Relaxed crystal structures

Nd2Mn3CuGe4 (P-4m2), relaxed in r2SCAN:
{"group": "P-4m2", "cell": {"a": 4.158, "c": 10.784}, "sites": [["Nd", "2g", 0, 0.5, 0.2556], ["Mn", "1a", 0, 0, 0], ["Mn", "1b", 0.5, 0.5, 0], ["Mn", "1c", 0.5, 0.5, 0.5], ["Cu", "1d", 0, 0, 0.5], ["Ge", "2g", 0, 0.5, 0.6256], ["Ge", "2g", 0, 0.5, 0.8642]]}
